Relaxed point defects in LaO2 (C2/m)

Each is one defect in a periodic cell, named by the atoms that it adds and removes. Nearby atoms may have rearranged, and its site needn't be the most stable one. Unless it was free, the lattice is the bulk crystal's, which may come from another functional.

One La vacancy (La17O36, charge -3), loosely relaxed in r2SCAN:
53
Lattice="-5.9627 4.1258 -6.565 4.2544 -6.1888 -6.6597 -4.2544 -6.1888 6.6597" pbc="T T T"
O -3.353 -4.109 -8.951
O -3.351 -0.02 -8.958
La -0.96 -4.114 -8.442
La -4.406 -2.064 -8.357
La -4.389 -6.216 -8.304
O -1.921 -6.158 -7.179
O 1.43 -4.165 -7.114
O -5.427 -4.123 -7.067
O -2.025 -2.057 -7.069
O -5.416 0.015 -7.048
O 3.622 -6.211 -6.247
O -3.031 -5.948 -6.21
O 0.293 -4.142 -6.144
O -3.172 -2.064 -6.103
La -0.789 -6.209 -4.853
La 2.689 -4.152 -4.873
La -0.727 -2.071 -4.868
La -4.17 -4.139 -4.812
La -4.157 0.016 -4.798
O 1.565 -6.19 -4.229
O -1.809 -4.097 -4.209
O -5.244 -2.061 -4.184
O -1.787 -0.032 -4.211
O -1.532 -8.241 -4.145
O -5.375 -5.935 -4.094
O -5.373 1.811 -4.088
O -0.748 -10.343 -2.374
O -0.76 -6.142 -2.371
O -4.087 -4.083 -2.357
O -0.704 -2.089 -2.414
O -4.096 -0.049 -2.353
O -7.542 -2.067 -2.332
O -4.149 -8.248 -2.027
La -1.859 -8.252 -1.817
La -5.214 -6.203 -1.787
La -1.798 -4.107 -1.769
La -1.785 -0.021 -1.755
La -5.197 -2.058 -1.745
La -8.616 -4.101 -1.639
O -6.168 -4.151 -0.521
O -9.741 -2.079 -0.488
O -2.821 -2.079 -0.482
O -2.826 -6.128 -0.449
O -0.618 -8.217 0.453
O -3.955 -6.175 0.53
O -7.269 -4.378 0.454
O -0.597 -4.157 0.48
O -3.954 -2.07 0.494
La -1.61 -6.177 1.788
La -5.039 -4.094 1.824
La -1.572 -2.053 1.811
O -2.665 -8.236 2.421
O -2.682 -4.136 2.44

One La vacancy (La17O36, charge -2, atomic moments summing to 0.8 μB), loosely relaxed in r2SCAN:
53
Lattice="-5.9627 4.1258 -6.565 4.2544 -6.1888 -6.6597 -4.2544 -6.1888 6.6597" pbc="T T T"
O -3.367 -4.106 -8.952
O -3.348 -0.019 -8.963
La -0.972 -4.101 -8.451
La -4.411 -2.057 -8.368
La -4.344 -6.174 -8.322
O -1.929 -6.149 -7.175
O 1.447 -4.214 -7.11
O -5.427 -4.119 -7.068
O -2.032 -2.054 -7.079
O -5.431 0.016 -7.066
O 3.784 -6.212 -6.194
O -3.035 -6.002 -6.195
O 0.3 -4.142 -6.156
O -3.176 -2.062 -6.116
La -0.793 -6.209 -4.851
La -0.738 -2.067 -4.887
La -4.168 -4.141 -4.808
La 2.667 -4.11 -4.848
La -4.195 0.026 -4.827
O 1.579 -6.189 -4.257
O -1.797 -4.076 -4.211
O -5.268 -2.062 -4.184
O -1.832 -0.033 -4.218
O -1.481 -8.268 -4.122
O -5.372 -5.955 -4.112
O -5.393 1.84 -4.111
O -0.76 -6.138 -2.376
O -4.093 -4.075 -2.354
O -0.697 -2.024 -2.385
O -4.134 -0.036 -2.381
O -0.712 -10.417 -2.332
O -7.57 -2.073 -2.31
O -4.127 -8.261 -2.033
La -1.841 -8.26 -1.809
La -5.192 -6.213 -1.801
La -1.803 -4.104 -1.782
La -1.899 -0.022 -1.848
La -8.588 -4.147 -1.676
La -5.225 -2.062 -1.748
O -2.827 -6.127 -0.454
O -6.179 -4.168 -0.517
O -2.811 -2.029 -0.481
O -9.634 -2.066 -0.278
O -0.611 -8.213 0.454
O -3.957 -6.178 0.522
O -7.291 -4.314 0.456
O -0.603 -4.161 0.47
O -3.952 -2.078 0.48
La -1.624 -6.184 1.787
La -5.051 -4.111 1.817
La -1.614 -2.086 1.835
O -2.675 -8.242 2.415
O -2.686 -4.136 2.436

One O vacancy (La18O35, charge +2), relaxed in r2SCAN:
53
Lattice="-5.9627 4.1258 -6.565 4.2544 -6.1888 -6.6597 -4.2544 -6.1888 6.6597" pbc="T T T"
O -3.303 -4.137 -8.993
O -3.292 -0.007 -8.955
La -4.367 -6.177 -8.377
La -0.951 -4.106 -8.44
La -4.368 -2.082 -8.375
O -1.984 -6.168 -7.089
O 1.409 -4.149 -7.101
O -1.977 -2.069 -7.123
O -5.41 -0.031 -7.079
O -5.395 -4.148 -7.017
O 3.67 -6.181 -6.187
O 0.286 -4.067 -6.132
O -3.098 -2.079 -6.135
O -3.001 -6.39 -6.017
La -4.353 -8.248 -4.874
La -0.641 -6.036 -4.927
La -4.119 -4.136 -4.785
La 2.652 -4.093 -4.812
La -0.758 -2.058 -4.811
La -4.16 0.004 -4.822
O 1.604 -6.163 -4.25
O -5.243 -6.2 -4.171
O -1.786 -4.126 -4.207
O -5.185 -2.068 -4.172
O -1.816 -0.002 -4.225
O -5.269 2.08 -4.207
O -0.827 -10.162 -2.553
O -3.995 -8.259 -2.493
O -0.815 -6.358 -2.549
O -4.128 -4.147 -2.357
O -4.149 0.022 -2.381
O -7.547 -2.054 -2.299
O -0.796 -2.067 -2.34
La -5.201 -6.206 -1.753
La -1.817 -4.163 -1.766
La -1.839 0.028 -1.794
La -8.636 -4.124 -1.68
La -5.219 -2.064 -1.733
La -1.809 -8.255 -1.544
O -9.72 -1.999 -0.466
O -2.832 -6.173 -0.427
O -6.236 -4.133 -0.417
O -2.99 -2.05 -0.37
O -3.96 -6.246 0.536
O -0.567 -4.144 0.477
O -0.533 -8.258 0.558
O -7.269 -3.94 0.644
O -4.094 -2.08 0.65
La -4.906 -4.286 1.742
La -1.551 -6.204 1.843
La -1.628 -2.083 1.783
O -2.653 -4.165 2.425
O -2.679 -8.238 2.47

One O vacancy (La18O35, charge -2), loosely relaxed in r2SCAN:
53
Lattice="-5.9627 4.1258 -6.565 4.2544 -6.1888 -6.6597 -4.2544 -6.1888 6.6597" pbc="T T T"
O -3.274 -0.018 -8.979
O -3.418 -4.142 -8.891
La -4.451 -6.217 -8.403
La -1.027 -4.131 -8.345
La -4.383 -2.046 -8.348
O -1.941 -6.246 -7.065
O -5.438 -4.129 -7.091
O 1.435 -4.136 -7.099
O -1.983 -2.034 -7.088
O -5.389 0.004 -7.034
O -3.112 -6.215 -6.127
O 3.691 -6.218 -6.144
O 0.308 -4.104 -6.114
O -3.129 -2.039 -6.123
La -4.113 -4.114 -4.882
La 2.671 -4.106 -4.855
La -4.194 -8.355 -4.78
La -0.78 -6.117 -4.806
La -0.672 -2.038 -4.81
La -4.217 0.087 -4.747
O -1.735 -8.238 -4.288
O 1.539 -6.198 -4.251
O -1.728 -4.081 -4.292
O -5.24 -6.149 -4.213
O -5.251 -2.105 -4.187
O -1.843 -0.056 -4.2
O -5.507 2.075 -3.999
O -3.903 -4.13 -2.585
O -0.81 -10.353 -2.385
O -4.095 -8.3 -2.364
O -0.753 -6.163 -2.388
O -0.603 -2.043 -2.399
O -7.556 -2.033 -2.318
O -4.137 0.053 -2.345
La -1.792 -8.28 -1.802
La -5.136 -6.083 -1.78
La -5.107 -2.159 -1.77
La -1.757 -3.991 -1.731
La -1.834 -0.096 -1.71
La -8.37 -4.113 -1.506
O -5.896 -4.114 -0.807
O -2.835 -6.148 -0.465
O -9.659 -2.053 -0.381
O -2.951 -2.08 -0.443
O -0.597 -8.244 0.469
O -3.956 -6.238 0.522
O -0.555 -4.112 0.514
O -7.653 -4.143 1.011
La -5.271 -4.222 1.654
La -1.61 -6.181 1.817
La -1.707 -2.088 1.765
O -2.584 -8.243 2.427
O -2.779 -4.115 2.373

One O vacancy (La18O35, charge -4), loosely relaxed in r2SCAN:
53
Lattice="-5.9627 4.1258 -6.565 4.2544 -6.1888 -6.6597 -4.2544 -6.1888 6.6597" pbc="T T T"
O -3.254 -0.065 -8.96
O -3.386 -4.106 -8.837
La -4.39 -6.316 -8.441
La -1.003 -4.136 -8.358
La -4.434 -2.049 -8.281
O -1.941 -6.272 -7.067
O -5.454 -4.158 -7.099
O 1.404 -4.092 -7.09
O -1.943 -2.035 -7.085
O -5.384 0.025 -7.026
O -3.116 -6.207 -6.135
O 0.288 -4.127 -6.092
O -3.081 -2.028 -6.108
O 3.343 -6.215 -5.741
La -4.461 -8.369 -4.982
La -4.111 -4.135 -4.911
La -0.867 -6.13 -4.762
La 2.61 -4.203 -4.816
La -0.679 -2.011 -4.791
La -4.17 0.117 -4.733
O -1.703 -8.247 -4.279
O -1.738 -4.057 -4.273
O -5.141 -2.1 -4.304
O -5.261 -6.127 -4.226
O -1.799 -0.026 -4.211
O 1.302 -6.213 -4.036
O -5.528 2.014 -4.005
O -3.899 -4.137 -2.611
O -7.285 -1.998 -2.529
O -0.803 -10.357 -2.351
O -4.149 -8.304 -2.417
O -0.623 -2.055 -2.384
O -0.867 -6.161 -2.291
O -4.064 0.064 -2.32
La -1.844 -8.313 -1.837
La -5.14 -6.097 -1.806
La -5.015 -2.132 -1.819
La -1.767 -3.983 -1.701
La -8.315 -4.001 -1.556
La -1.618 -0.084 -1.493
O -5.838 -4.079 -0.8
O -9.307 -2.09 -0.765
O -2.865 -6.167 -0.499
O -2.943 -2.098 -0.392
O -0.622 -8.272 0.453
O -3.976 -6.249 0.502
O -0.557 -4.091 0.517
O -7.679 -4.118 0.972
La -5.258 -4.197 1.639
La -1.564 -6.176 1.739
La -1.776 -2.006 1.832
O -2.815 -4.165 2.346
O -2.605 -8.197 2.434

One O vacancy (La18O35, charge +1, atomic moments summing to 0.9 μB), loosely relaxed in r2SCAN:
53
Lattice="-5.9627 4.1258 -6.565 4.2544 -6.1888 -6.6597 -4.2544 -6.1888 6.6597" pbc="T T T"
O -3.327 -4.127 -9.012
O -3.28 -0.013 -8.98
La -0.97 -4.102 -8.457
La -4.352 -6.177 -8.378
La -4.368 -2.077 -8.384
O -2.014 -6.122 -7.098
O 1.419 -4.128 -7.114
O -1.977 -2.071 -7.137
O -5.404 -0.024 -7.077
O -5.384 -4.139 -7.022
O 3.685 -6.161 -6.189
O -3.1 -2.076 -6.15
O 0.29 -4.071 -6.149
O -3.05 -6.32 -6.04
La -4.34 -8.266 -4.895
La -0.65 -6.059 -4.932
La -4.126 -4.118 -4.767
La 2.661 -4.096 -4.836
La -0.752 -2.058 -4.823
La -4.181 -0.004 -4.803
O 1.618 -6.147 -4.262
O -5.234 -6.209 -4.179
O -1.823 -4.088 -4.192
O -1.856 -0.037 -4.207
O -5.309 2.087 -4.224
O -5.169 -2.067 -4.132
O -0.799 -10.186 -2.52
O -3.979 -8.267 -2.513
O -0.796 -6.334 -2.521
O -0.703 -2.06 -2.403
O -4.172 0.038 -2.356
O -4.139 -4.166 -2.329
O -7.515 -2.056 -2.273
La -5.191 -6.219 -1.756
La -1.806 -4.123 -1.764
La -1.843 -0.003 -1.789
La -8.602 -4.128 -1.692
La -1.779 -8.259 -1.571
La -5.155 -2.066 -1.598
O -2.755 -2.059 -0.59
O -9.707 -2.014 -0.472
O -2.814 -6.196 -0.43
O -6.253 -4.184 -0.419
O -0.528 -8.253 0.548
O -3.95 -6.244 0.527
O -0.558 -4.164 0.482
O -7.303 -4.002 0.626
O -4.481 -2.072 0.991
La -4.908 -4.263 1.74
La -1.725 -2.078 1.717
La -1.521 -6.201 1.862
O -2.645 -8.236 2.444
O -2.634 -4.178 2.424

One O vacancy (La18O35, charge -1, atomic moments summing to 0.9 μB), relaxed in r2SCAN:
53
Lattice="-5.9627 4.1258 -6.565 4.2544 -6.1888 -6.6597 -4.2544 -6.1888 6.6597" pbc="T T T"
O -3.355 -4.138 -8.954
O -3.277 -0.016 -8.984
La -4.415 -6.2 -8.394
La -0.994 -4.126 -8.385
La -4.381 -2.058 -8.36
O -1.949 -6.226 -7.066
O -5.417 -4.127 -7.08
O 1.414 -4.134 -7.103
O -1.987 -2.049 -7.094
O -5.406 -0.003 -7.047
O 3.697 -6.199 -6.15
O -3.11 -6.198 -6.12
O 0.286 -4.11 -6.12
O -3.125 -2.055 -6.121
La 2.666 -4.121 -4.861
La -4.149 -8.301 -4.809
La -0.785 -6.103 -4.791
La -4.141 -4.12 -4.838
La -0.699 -2.057 -4.82
La -4.184 0.043 -4.79
O -1.735 -8.241 -4.276
O 1.539 -6.206 -4.26
O -5.232 -6.176 -4.2
O -1.79 -4.085 -4.227
O -5.234 -2.082 -4.174
O -1.84 -0.048 -4.19
O -5.366 2.08 -4.101
O -4.038 -4.134 -2.483
O -0.783 -10.346 -2.383
O -4.102 -8.275 -2.376
O -0.756 -6.168 -2.379
O -0.632 -2.053 -2.401
O -4.149 0.033 -2.368
O -7.556 -2.039 -2.329
La -1.795 -8.268 -1.788
La -5.176 -6.146 -1.752
La -1.813 -4.007 -1.706
La -5.139 -2.099 -1.742
La -1.849 -0.097 -1.694
La -8.497 -4.118 -1.609
O -5.95 -4.096 -0.618
O -2.842 -6.166 -0.457
O -2.949 -2.064 -0.441
O -9.658 -2.049 -0.389
O -0.577 -8.25 0.477
O -3.96 -6.242 0.535
O -0.561 -4.126 0.512
O -7.582 -4.147 0.793
La -1.649 -2.072 1.749
La -1.6 -6.183 1.807
La -5.139 -4.22 1.773
O -2.607 -8.248 2.424
O -2.757 -4.106 2.373

One O vacancy (La18O35, charge -3, atomic moments summing to 0.9 μB), loosely relaxed in r2SCAN:
53
Lattice="-5.9627 4.1258 -6.565 4.2544 -6.1888 -6.6597 -4.2544 -6.1888 6.6597" pbc="T T T"
O -3.264 -0.067 -8.969
O -3.327 -4.108 -8.911
La -4.372 -6.301 -8.425
La -0.974 -4.13 -8.393
La -4.438 -2.066 -8.296
O -1.951 -6.256 -7.063
O -5.425 -4.158 -7.088
O 1.389 -4.107 -7.09
O -1.953 -2.054 -7.089
O -5.395 0.02 -7.035
O -3.122 -6.192 -6.129
O 0.266 -4.14 -6.098
O -3.087 -2.047 -6.108
O 3.392 -6.202 -5.722
La -4.423 -8.32 -5.022
La -4.145 -4.133 -4.865
La 2.607 -4.22 -4.826
La -0.703 -2.03 -4.801
La -4.128 0.071 -4.778
La -0.879 -6.128 -4.737
O -1.736 -8.252 -4.264
O -5.122 -2.071 -4.281
O -5.245 -6.151 -4.208
O -1.807 -4.065 -4.209
O -1.793 -0.031 -4.19
O 1.3 -6.23 -4.057
O -5.378 2.031 -4.102
O -4.036 -4.134 -2.499
O -7.295 -2.008 -2.54
O -0.791 -10.337 -2.368
O -4.159 -8.281 -2.408
O -0.631 -2.072 -2.39
O -4.083 0.052 -2.351
O -0.869 -6.163 -2.28
La -1.851 -8.293 -1.814
La -5.18 -6.167 -1.776
La -5.051 -2.058 -1.795
La -8.431 -4.004 -1.657
La -1.814 -3.991 -1.676
La -1.614 -0.087 -1.493
O -9.339 -2.076 -0.794
O -5.926 -4.053 -0.639
O -2.876 -6.175 -0.486
O -2.917 -2.068 -0.41
O -0.594 -8.278 0.462
O -3.988 -6.236 0.517
O -0.558 -4.103 0.519
O -7.569 -4.136 0.774
La -1.552 -6.18 1.727
La -5.145 -4.205 1.777
La -1.7 -1.992 1.808
O -2.625 -8.204 2.407
O -2.782 -4.152 2.353

One interstitial La atom (La19O36, charge +3), loosely relaxed in r2SCAN:
55
Lattice="-5.9627 4.1258 -6.565 4.2544 -6.1888 -6.6597 -4.2544 -6.1888 6.6597" pbc="T T T"
O -3.324 -4.122 -8.979
O -3.135 0.001 -8.865
La -4.495 -2.168 -8.448
La -4.329 -6.194 -8.329
La -0.992 -4.097 -8.314
O -1.995 -6.188 -7.088
O -5.426 -4.142 -7.072
O 1.433 -4.124 -7.099
O -1.953 -2.24 -7.026
O -5.216 0.009 -7.003
La -2.542 0 -6.595
O 3.683 -6.193 -6.176
O -3.157 -2.243 -6.17
O -3.11 -6.192 -6.097
O 0.323 -4.139 -6.109
La -4.116 -8.279 -4.863
La -0.779 -6.187 -4.854
La -4.137 -4.098 -4.871
La 2.687 -4.144 -4.889
La -0.669 -2.19 -4.76
La -4.531 0.008 -4.435
O -5.154 -6.189 -4.318
O -1.968 -0.004 -4.316
O -1.782 -8.259 -4.205
O 1.571 -6.146 -4.223
O -1.799 -4.126 -4.19
O -5.302 -2.095 -4.103
O -5.286 2.104 -4.093
O -0.712 -10.359 -2.397
O -4.075 -8.296 -2.429
O -0.81 -6.189 -2.357
O -4.058 -4.095 -2.423
O -0.741 -2.033 -2.394
O -7.558 -2.062 -2.333
O -4.206 0.001 -2.211
La -4.826 -6.198 -2.096
La -8.686 -4.002 -1.759
La -1.783 -8.31 -1.748
La -1.781 -4.094 -1.736
La -5.219 -2.093 -1.654
La -1.826 0.015 -1.729
O -2.832 -2.07 -0.454
O -2.945 -6.184 -0.426
O -9.68 -2.051 -0.413
O -6.218 -3.934 -0.343
O -0.564 -8.244 0.496
O -4.142 -6.201 0.476
O -0.448 -4.135 0.468
O -7.421 -3.962 0.515
O -3.934 -2.047 0.549
La -1.615 -6.22 1.782
La -1.614 -2.01 1.786
La -4.865 -4.023 1.922
O -2.651 -8.283 2.437
O -2.587 -4.128 2.399

One interstitial La atom (La19O36, charge +2, atomic moments summing to 0.9 μB), loosely relaxed in r2SCAN:
55
Lattice="-5.9627 4.1258 -6.565 4.2544 -6.1888 -6.6597 -4.2544 -6.1888 6.6597" pbc="T T T"
O -3.314 -4.143 -9.006
O -3.126 0.011 -8.835
La -4.429 -2.164 -8.463
La -4.324 -6.206 -8.344
La -0.986 -4.081 -8.309
O -2.012 -6.193 -7.089
O -5.399 -4.141 -7.083
O 1.45 -4.113 -7.092
O -2.038 -2.285 -7.006
O -5.244 0.015 -7.011
La -2.534 0.007 -6.568
O 3.697 -6.181 -6.169
O -3.123 -6.193 -6.09
O 0.328 -4.117 -6.112
O -3.22 -2.208 -6.118
La -0.743 -6.189 -4.885
La 2.721 -4.134 -4.864
La -4.121 -8.264 -4.841
La -4.141 -4.114 -4.849
La -0.685 -2.144 -4.772
La -4.562 -0.015 -4.42
O 1.624 -6.146 -4.257
O -1.784 -8.252 -4.22
O -5.138 -6.192 -4.238
O -1.79 -4.134 -4.217
O -2.134 0.003 -4.19
O -5.345 -2.12 -4.116
O -5.292 2.114 -4.084
O -0.679 -6.197 -2.476
O -0.693 -10.379 -2.408
O -4.043 -8.306 -2.406
O -4.033 -4.078 -2.408
O -7.574 -2.055 -2.353
O -0.724 -2.005 -2.408
O -4.269 -0.006 -2.171
La -4.703 -6.193 -1.967
La -1.73 -8.292 -1.763
La -1.727 -4.118 -1.76
La -8.675 -3.991 -1.765
La -5.243 -2.119 -1.665
La -1.856 0.017 -1.728
O -2.61 -6.19 -0.668
O -2.826 -2.074 -0.47
O -9.669 -2.044 -0.411
O -6.301 -3.88 -0.316
O -0.532 -8.288 0.493
O -0.47 -4.106 0.468
O -3.934 -2.068 0.529
O -4.434 -6.2 0.621
O -7.493 -3.985 0.555
La -1.673 -6.221 1.686
La -1.613 -2.016 1.762
La -4.876 -4.056 1.914
O -2.657 -8.282 2.421
O -2.595 -4.131 2.381

One interstitial O atom (La18O37, charge +2), relaxed in r2SCAN:
55
Lattice="-5.9627 4.1258 -6.565 4.2544 -6.1888 -6.6597 -4.2544 -6.1888 6.6597" pbc="T T T"
O -3.305 -0.001 -8.987
O -3.361 -4.044 -8.932
La -4.31 -6.181 -8.389
La -0.998 -4.18 -8.431
La -4.394 -2.041 -8.359
O 1.391 -4.13 -7.11
O -2.004 -2.055 -7.084
O -5.39 0.018 -7.103
O -2.024 -6.204 -7.022
O -5.415 -4.109 -7.049
O 3.724 -6.213 -6.172
O 0.281 -4.134 -6.163
O -3.128 -6.207 -6.068
O -3.104 -2.081 -6.122
La 2.66 -4.125 -4.861
La -4.145 -8.236 -4.797
La -0.722 -6.194 -4.81
La -4.124 -4.149 -4.816
La -0.737 -2.055 -4.834
La -4.21 -0.007 -4.784
O -1.817 -8.242 -4.196
O -5.214 -6.188 -4.183
O 1.601 -6.197 -4.247
O -1.795 -4.128 -4.221
O -5.159 -2.146 -4.237
O -1.829 -0.002 -4.226
O -5.171 2.132 -4.209
O -6.385 0 -3.254
O -0.73 -10.309 -2.381
O -0.763 -6.189 -2.382
O -4.157 -4.12 -2.36
O -0.74 -2.071 -2.405
O -4.16 -8.266 -2.346
O -7.601 -2.132 -2.304
O -4.039 -0.01 -2.313
La -1.822 -8.261 -1.766
La -1.832 -4.12 -1.794
La -5.233 -2.03 -1.78
La -1.751 -0.002 -1.784
La -5.218 -6.19 -1.744
La -8.625 -4.142 -1.713
O -2.839 -6.18 -0.442
O -6.279 -4.102 -0.435
O -9.662 -2.084 -0.403
O -2.838 -2.059 -0.43
O -0.53 -4.112 0.419
O -0.553 -8.259 0.478
O -3.948 -6.184 0.506
O -7.366 -4.105 0.55
O -3.972 -2.068 0.485
La -1.555 -6.132 1.822
La -5.065 -4.12 1.839
La -1.576 -2.099 1.834
O -2.65 -8.235 2.399
O -2.773 -4.117 2.367

One interstitial O atom (La18O37, charge -2), loosely relaxed in r2SCAN:
55
Lattice="-5.9627 4.1258 -6.565 4.2544 -6.1888 -6.6597 -4.2544 -6.1888 6.6597" pbc="T T T"
O -3.278 -0.012 -9.005
O -3.365 -3.99 -8.93
La -4.22 -6.18 -8.48
La -0.997 -4.225 -8.475
La -4.39 -2.028 -8.339
O -5.4 -4.119 -7.061
O 1.43 -4.108 -7.114
O -1.989 -2.067 -7.098
O -5.384 0 -7.092
O -2.001 -6.182 -7.037
O 0.273 -4.142 -6.168
O -3.134 -6.191 -6.08
O 3.713 -6.192 -6.148
O -3.121 -2.068 -6.113
La 2.654 -4.112 -4.876
La -0.765 -2.052 -4.852
La -4.146 -8.208 -4.806
La -0.694 -6.2 -4.826
La -4.135 -4.16 -4.838
La -4.299 -0.004 -4.693
O 1.604 -6.189 -4.252
O -1.824 -8.217 -4.203
O -5.24 -6.179 -4.17
O -1.805 -4.14 -4.222
O -5.152 -2.196 -4.242
O -1.834 -0.017 -4.218
O -5.145 2.193 -4.231
O -6.388 -0.001 -3.259
O -0.722 -10.296 -2.386
O -0.759 -6.183 -2.384
O -4.152 -4.126 -2.357
O -0.733 -2.092 -2.401
O -4.134 -8.251 -2.333
O -7.63 -2.191 -2.281
O -3.939 -0.006 -2.249
La -1.854 -4.114 -1.778
La -5.264 -1.958 -1.808
La -1.799 -8.27 -1.748
La -5.209 -6.197 -1.732
La -8.629 -4.174 -1.701
La -1.721 0.005 -1.741
O -6.267 -4.121 -0.456
O -2.829 -6.172 -0.434
O -9.627 -2.057 -0.382
O -2.806 -2.09 -0.418
O -0.553 -4.135 0.433
O -0.569 -8.247 0.491
O -3.985 -6.208 0.512
O -7.4 -4.129 0.532
O -4.003 -2.037 0.475
La -5.094 -4.128 1.8
La -1.554 -6.086 1.868
La -1.546 -2.176 1.863
O -2.874 -4.123 2.303
O -2.679 -8.248 2.388

One interstitial O atom (La18O37, charge -4), relaxed in r2SCAN:
55
Lattice="-5.9627 4.1258 -6.565 4.2544 -6.1888 -6.6597 -4.2544 -6.1888 6.6597" pbc="T T T"
O -3.068 0.001 -9.208
O -3.357 -4.005 -8.887
La -1.011 -4.266 -8.522
La -4.236 -6.187 -8.396
La -4.321 -1.929 -8.352
La -4.33 1.921 -8.375
O -4.92 -0.004 -7.24
O 1.395 -4.107 -7.139
O -1.951 -2.033 -7.112
O -1.981 -6.191 -7.023
O -5.381 -4.109 -7.049
O 3.706 -6.188 -6.164
O 0.241 -4.139 -6.186
O -3.064 -2.129 -6.112
O -3.1 -6.19 -6.045
La -4.431 -0.008 -4.905
La -4.142 -8.224 -4.836
La -0.698 -6.176 -4.806
La -4.083 -4.135 -4.814
La -0.755 -2.063 -4.848
O 1.575 -6.146 -4.277
O -5.168 -2.189 -4.261
O -5.181 2.179 -4.281
O -1.821 -8.218 -4.183
O -5.137 -6.169 -4.243
O -1.766 -4.132 -4.225
O -1.864 -0.032 -4.243
O -6.41 -0.006 -3.213
O -4.142 -8.267 -2.384
O -0.734 -6.183 -2.367
O -0.721 -2.092 -2.391
O -0.835 -10.301 -2.301
O -4.093 -4.11 -2.343
O -3.958 0.002 -2.275
O -7.605 -2.193 -2.227
La -5.135 -6.176 -1.772
La -5.254 -1.931 -1.842
La -1.758 -0.018 -1.752
La -1.798 -8.256 -1.736
La -1.728 -4.117 -1.597
O -2.865 -6.267 -0.452
O -6.238 -4.147 -0.452
O -9.628 -2.066 -0.394
O -2.861 -1.996 -0.442
O -0.563 -8.239 0.49
O -3.99 -6.169 0.526
O -7.371 -4.061 0.529
O -4.016 -2.073 0.504
O -1.125 -4.134 0.632
La -1.556 -10.3 1.713
La -5.153 -4.147 1.84
La -1.61 -5.996 1.885
La -1.631 -2.269 1.872
O -2.702 -8.286 2.361
O -3.033 -4.131 2.575

One interstitial O atom (La18O37, charge -1, atomic moments summing to 0.9 μB), loosely relaxed in r2SCAN:
55
Lattice="-5.9627 4.1258 -6.565 4.2544 -6.1888 -6.6597 -4.2544 -6.1888 6.6597" pbc="T T T"
O -3.281 -0.003 -9.003
O -3.365 -4 -8.939
La -4.274 -6.188 -8.398
La -1.007 -4.147 -8.448
La -4.387 2.025 -8.352
La -4.39 -2.025 -8.348
O -2.003 -6.185 -7.063
O -5.401 -4.13 -7.062
O 1.407 -4.125 -7.137
O -1.987 -2.047 -7.091
O -5.403 0.005 -7.092
O 3.688 -6.179 -6.168
O 0.263 -4.133 -6.174
O -3.116 -6.194 -6.077
O -3.12 -2.057 -6.111
La 2.653 -4.119 -4.878
La -4.132 -8.216 -4.818
La -0.721 -6.191 -4.832
La -4.133 -4.16 -4.825
La -0.757 -2.056 -4.843
La -4.247 0 -4.773
O 1.587 -6.184 -4.261
O -1.803 -8.245 -4.208
O -5.237 -6.187 -4.169
O -1.803 -4.128 -4.213
O -5.153 -2.186 -4.233
O -1.841 -0.001 -4.212
O -5.158 2.188 -4.233
O -6.386 0.001 -3.253
O -0.714 -10.315 -2.393
O -0.758 -6.192 -2.39
O -0.755 -2.066 -2.397
O -4.132 -8.246 -2.343
O -4.14 -4.132 -2.345
O -7.615 -2.188 -2.279
O -4.09 -0.005 -2.338
La -1.801 -8.267 -1.76
La -1.832 -4.123 -1.771
La -5.26 -2.038 -1.781
La -1.784 0.008 -1.763
La -5.211 -6.193 -1.729
O -2.821 -6.183 -0.43
O -6.243 -4.137 -0.437
O -9.655 -2.056 -0.4
O -2.824 -2.061 -0.443
O -0.571 -8.267 0.484
O -3.965 -6.191 0.532
O -7.372 -4.135 0.548
O -0.552 -4.131 0.459
O -3.986 -2.063 0.499
La -1.545 -6.167 1.842
La -5.03 -4.13 1.82
La -1.549 -2.089 1.834
O -2.679 -8.253 2.397
O -2.72 -4.123 2.391

One interstitial O atom (La18O37, charge -3, atomic moments summing to 0.9 μB), loosely relaxed in r2SCAN:
55
Lattice="-5.9627 4.1258 -6.565 4.2544 -6.1888 -6.6597 -4.2544 -6.1888 6.6597" pbc="T T T"
O -3.162 -0.006 -9.099
O -3.371 -3.994 -8.916
La -1.009 -4.251 -8.5
La -4.225 -6.188 -8.438
La -4.359 1.975 -8.379
La -4.361 -1.981 -8.345
O -5.159 0.001 -7.251
O -5.389 -4.113 -7.052
O 1.413 -4.111 -7.129
O -1.977 -2.055 -7.104
O -1.998 -6.189 -7.021
O 3.71 -6.192 -6.158
O 0.257 -4.144 -6.181
O -3.102 -2.092 -6.111
O -3.122 -6.188 -6.05
La 2.675 -4.115 -4.905
La -0.767 -2.057 -4.851
La -4.15 -8.213 -4.82
La -0.701 -6.188 -4.817
La -4.107 -4.148 -4.814
La -4.392 -0.005 -4.797
O 1.585 -6.167 -4.259
O -5.165 2.187 -4.254
O -1.827 -8.223 -4.202
O -5.192 -6.174 -4.197
O -1.78 -4.138 -4.212
O -5.164 -2.192 -4.247
O -1.853 -0.021 -4.24
O -6.389 -0.001 -3.189
O -0.768 -10.297 -2.351
O -4.137 -8.262 -2.357
O -0.748 -6.191 -2.385
O -0.732 -2.081 -2.403
O -4.112 -4.116 -2.344
O -7.62 -2.196 -2.266
O -3.94 -0.003 -2.278
La -5.255 -1.943 -1.825
La -1.733 -0.002 -1.756
La -1.798 -8.262 -1.746
La -5.163 -6.183 -1.743
La -1.763 -4.114 -1.68
O -6.257 -4.129 -0.455
O -2.838 -6.214 -0.441
O -9.625 -2.065 -0.388
O -2.83 -2.047 -0.431
O -0.567 -8.244 0.491
O -3.982 -6.192 0.522
O -7.393 -4.103 0.527
O -4.008 -2.048 0.49
O -0.844 -4.137 0.597
La -5.121 -4.141 1.818
La -1.578 -6.055 1.87
La -1.584 -2.208 1.862
O -2.691 -8.268 2.371
O -2.941 -4.126 2.431
